Relaxed structures: P4/mmm TiAl(101) on Pm-3m HoRh(110)

6 cells of TiAl(101) on 5 of HoRh(110), with [010] along [1-1-2]; the film is strained by −1.3% and −1.8% in the plane and +0.8% along its normal. The learned potential PET-MAD placed the film on the substrate, for up to three pairs of terminations. DFT then relaxed up to 6 Å on each side of the interface, with the rest of the substrate held and the rest of the film rigid, and the same atoms of each slab alone.

The interface (30 Al, 25 Ho, 25 Rh and 30 Ti atoms), relaxed in r2SCAN+rVV10:
110
Lattice="-6.7485 4.7719 0 -3.3742 -9.5438 0 0 0 35.84" pbc="T T F"
Ho -6.747 -4.773 7.106
Ho -3.373 -4.773 7.106
Ho -6.747 -0.001 7.106
Ho -3.373 -0.001 7.106
Ho -6.747 4.771 7.106
Rh -5.059 -7.166 7.372
Rh -8.433 -2.394 7.372
Rh -5.059 -2.394 7.372
Rh -1.685 -2.394 7.372
Rh -5.059 2.378 7.372
Rh -8.435 -4.775 9.51
Rh -5.061 -4.775 9.51
Rh -8.435 -0.003 9.51
Rh -5.061 -0.003 9.51
Rh -1.687 -0.003 9.51
Ho -3.372 -7.16 9.596
Ho -6.746 -2.388 9.596
Ho -3.372 -2.388 9.596
Ho -6.746 2.384 9.596
Ho -3.372 2.384 9.596
Rh -5.061 -7.158 12.011
Ho -6.749 -4.772 12.011
Ho -3.374 -4.772 12.011
Rh -8.436 -2.386 12.011
Rh -5.061 -2.386 12.011
Rh -1.687 -2.386 12.011
Ho -6.748 0 12.011
Ho -3.374 0 12.011
Ho 0 0 12.011
Rh -5.061 2.386 12.011
Rh -1.69 -4.769 14.344
Ho -6.739 -7.161 14.351
Ho -3.352 -7.147 14.41
Rh -8.407 -4.782 14.357
Rh -5.068 -4.795 14.382
Ho -3.395 -2.356 14.401
Rh -5.057 0.006 14.355
Rh -1.691 0.009 14.356
Ho -6.748 2.389 14.4
Ho -6.736 -2.424 14.455
Ho -10.095 -4.75 16.681
Ho -3.36 -4.733 16.697
Ho -6.757 0.015 16.702
Ho -3.346 0.161 16.697
Ho -6.758 -4.972 16.75
Rh -1.857 -2.3 16.762
Rh -8.13 -2.38 17.037
Rh -5.024 -2.353 17.085
Rh -4.728 -7.169 17.155
Rh -5.515 2.354 17.231
Al -3.506 2.32 19.024
Ti -1.515 -2.071 19.2
Al -6.376 -1.678 19.178
Al -1.78 -4.863 19.329
Al -4.077 -3.272 19.269
Ti -8.933 -2.876 19.287
Al -1.343 0.721 19.287
Al -5.686 3.905 19.336
Ti -4.388 -6.046 19.36
Ti -3.847 -0.565 19.433
Ti -5.999 1.135 19.413
Ti -6.592 -4.379 19.512
Al -3.732 -7.535 21.631
Ti -5.664 -3.112 21.62
Al -3.127 -1.969 21.626
Ti -7.935 -1.564 21.63
Ti -0.632 -0.769 21.624
Ti -2.886 0.841 21.616
Al -7.665 1.226 21.635
Al -5.967 -5.925 21.67
Ti -3.433 -4.749 21.657
Al -8.232 -4.328 21.669
Al -5.412 -0.356 21.663
Ti -5.11 2.449 21.654
Ti -5.343 -7.434 23.962
Al -2.813 -6.241 23.962
Ti -7.593 -5.843 23.962
Al -5.062 -4.65 23.962
Ti -9.842 -4.253 23.962
Ti -2.531 -3.457 23.962
Al -7.312 -3.06 23.962
Ti -4.781 -1.867 23.962
Al -2.25 -0.674 23.962
Ti -7.03 -0.276 23.962
Al -4.5 0.917 23.962
Al -6.749 2.508 23.962
Ti -4.43 -6.142 26.265
Al -1.9 -4.949 26.29
Ti -6.68 -4.552 26.265
Al -4.149 -3.358 26.29
Ti -8.929 -2.961 26.265
Ti -1.619 -2.166 26.265
Al -6.399 -1.767 26.29
Ti -3.868 -0.575 26.265
Al -1.337 0.619 26.29
Ti -6.117 1.015 26.265
Al -3.587 2.209 26.29
Al -5.836 3.8 26.29
Ti -3.522 -4.852 28.564
Ti -5.772 -3.262 28.564
Ti -8.021 -1.671 28.564
Ti -0.71 -0.876 28.564
Ti -2.96 0.715 28.564
Ti -5.209 2.305 28.564
Al -3.809 -7.647 28.692
Al -6.059 -6.056 28.692
Al -8.308 -4.466 28.692
Al -3.247 -2.08 28.692
Al -5.496 -0.489 28.692
Al -7.746 1.101 28.692

The strained slab of P4/mmm TiAl(101) alone (30 Al and 30 Ti atoms), relaxed in r2SCAN+rVV10:
60
Lattice="-6.7485 4.7719 0 -3.3742 -9.5438 0 0 0 23.04" pbc="T T F"
Al -1.819 -4.834 6.798
Al -4.069 -3.244 6.798
Al -6.319 -1.653 6.798
Al -1.257 0.733 6.798
Al -3.506 2.323 6.798
Al -5.756 3.914 6.798
Ti -4.361 -6.046 6.946
Ti -6.611 -4.455 6.947
Ti -8.86 -2.864 6.946
Ti -1.549 -2.069 6.947
Ti -3.8 -0.478 6.946
Ti -6.048 1.112 6.946
Al -3.729 -7.539 9.197
Al -5.978 -5.948 9.197
Ti -3.445 -4.748 9.202
Al -8.227 -4.357 9.197
Ti -5.695 -3.158 9.202
Al -3.166 -1.971 9.196
Ti -7.945 -1.567 9.202
Ti -0.634 -0.772 9.202
Al -5.416 -0.381 9.197
Ti -2.883 0.819 9.202
Al -7.665 1.21 9.196
Ti -5.133 2.409 9.202
Ti -5.342 -7.437 11.52
Al -2.811 -6.244 11.52
Ti -7.591 -5.847 11.52
Al -5.061 -4.654 11.52
Ti -9.841 -4.256 11.52
Ti -2.53 -3.461 11.52
Al -7.31 -3.063 11.52
Ti -4.779 -1.87 11.52
Al -2.249 -0.677 11.52
Ti -7.029 -0.279 11.52
Al -4.498 0.914 11.52
Al -6.748 2.504 11.52
Ti -4.429 -6.146 13.822
Al -1.898 -4.952 13.848
Ti -6.678 -4.555 13.822
Al -4.147 -3.361 13.848
Ti -8.928 -2.965 13.822
Ti -1.617 -2.169 13.822
Al -6.397 -1.771 13.848
Ti -3.866 -0.579 13.822
Al -1.336 0.615 13.848
Ti -6.116 1.012 13.822
Al -3.585 2.206 13.848
Al -5.835 3.796 13.848
Ti -3.521 -4.856 16.121
Ti -5.77 -3.265 16.121
Ti -8.02 -1.675 16.121
Ti -0.709 -0.879 16.121
Ti -2.958 0.711 16.121
Ti -5.208 2.302 16.121
Al -3.807 -7.65 16.25
Al -6.057 -6.06 16.25
Al -8.306 -4.469 16.25
Al -3.245 -2.083 16.25
Al -5.495 -0.493 16.25
Al -7.744 1.098 16.25
